Relaxed structures: F-43m GaN(110) on Pnma GeSe(100)

5 cells of GaN(110) on 4 of GeSe(100), with [001] along [001]; the film is strained by +1.7% and −4.8% in the plane and +0.1% along its normal. The learned potential PET-MAD placed the film on the substrate, for up to three pairs of terminations. DFT then relaxed up to 6 Å on each side of the interface, with the rest of the substrate held and the rest of the film rigid, and the same atoms of each slab alone.

The strained slab of F-43m GaN(110) alone (60 Ga and 60 N atoms), relaxed in r2SCAN+rVV10:
120
Lattice="0 4.5711 0 -15.1417 0 0 0 0 30.72" pbc="T T F"
N -13.547 0.209 6.58
N -10.519 0.209 6.58
N -7.49 0.209 6.58
N -4.462 0.209 6.58
N -1.434 0.209 6.58
Ga -15.061 3.801 6.83
Ga -12.033 3.801 6.83
Ga -9.005 3.801 6.83
Ga -5.976 3.801 6.83
Ga -2.948 3.801 6.83
Ga -13.547 1.312 8.16
Ga -10.519 1.312 8.16
Ga -7.491 1.312 8.16
Ga -4.463 1.312 8.16
Ga -1.434 1.312 8.16
N -15.062 2.472 8.206
N -12.033 2.472 8.206
N -9.005 2.472 8.207
N -5.977 2.472 8.206
N -2.948 2.472 8.206
N -13.548 0.202 9.793
N -10.52 0.202 9.793
N -7.491 0.202 9.793
N -4.463 0.202 9.793
N -1.434 0.202 9.793
Ga -15.062 3.596 9.814
Ga -12.034 3.596 9.814
Ga -9.005 3.596 9.814
Ga -5.977 3.596 9.814
Ga -2.949 3.596 9.814
Ga -13.548 1.303 11.379
Ga -10.52 1.303 11.379
Ga -7.492 1.303 11.379
Ga -4.463 1.303 11.379
Ga -1.435 1.303 11.379
N -15.062 2.48 11.387
N -12.034 2.48 11.387
N -9.006 2.48 11.387
N -5.978 2.48 11.387
N -2.949 2.48 11.387
N -13.549 0.197 12.971
N -10.521 0.197 12.971
N -7.492 0.197 12.971
N -4.464 0.197 12.971
N -1.435 0.197 12.971
Ga -15.063 3.591 12.971
Ga -12.035 3.591 12.971
Ga -9.006 3.591 12.971
Ga -5.978 3.591 12.971
Ga -2.95 3.591 12.971
Ga -13.549 1.306 14.562
Ga -10.52 1.306 14.562
Ga -7.492 1.306 14.562
Ga -4.464 1.306 14.562
Ga -1.435 1.306 14.562
N -15.063 2.482 14.562
N -12.035 2.482 14.562
N -9.006 2.482 14.562
N -5.978 2.482 14.562
N -2.95 2.482 14.562
N -13.549 0.197 16.153
N -10.521 0.197 16.153
N -7.492 0.197 16.153
N -4.464 0.197 16.153
N -1.435 0.197 16.153
Ga -15.063 3.591 16.153
Ga -12.035 3.591 16.153
Ga -9.006 3.591 16.153
Ga -5.978 3.591 16.153
Ga -2.95 3.591 16.153
Ga -13.549 1.306 17.744
Ga -10.52 1.306 17.744
Ga -7.492 1.306 17.744
Ga -4.464 1.306 17.744
Ga -1.435 1.306 17.744
N -15.063 2.482 17.744
N -12.035 2.482 17.744
N -9.006 2.482 17.744
N -5.978 2.482 17.744
N -2.95 2.482 17.744
N -13.549 0.197 19.335
N -10.521 0.197 19.335
N -7.492 0.197 19.335
N -4.464 0.197 19.335
N -1.435 0.197 19.335
Ga -15.063 3.591 19.335
Ga -12.035 3.591 19.335
Ga -9.006 3.591 19.335
Ga -5.978 3.591 19.335
Ga -2.95 3.591 19.335
Ga -13.548 1.315 20.899
Ga -10.52 1.315 20.899
Ga -7.491 1.315 20.899
Ga -4.463 1.315 20.899
Ga -1.435 1.315 20.899
N -15.062 2.492 20.93
N -12.034 2.492 20.93
N -9.006 2.492 20.93
N -5.977 2.492 20.93
N -2.949 2.492 20.93
N -13.547 0.191 22.508
N -10.519 0.191 22.508
N -7.491 0.191 22.508
N -4.462 0.191 22.508
N -1.434 0.191 22.508
Ga -15.061 3.603 22.556
Ga -12.033 3.603 22.556
Ga -9.005 3.603 22.556
Ga -5.976 3.603 22.556
Ga -2.948 3.603 22.556
Ga -13.547 1.518 23.878
Ga -10.518 1.518 23.878
Ga -7.49 1.518 23.878
Ga -4.462 1.518 23.878
Ga -1.433 1.518 23.878
N -15.061 2.495 24.135
N -12.032 2.495 24.135
N -9.004 2.495 24.135
N -5.976 2.495 24.135
N -2.947 2.495 24.135
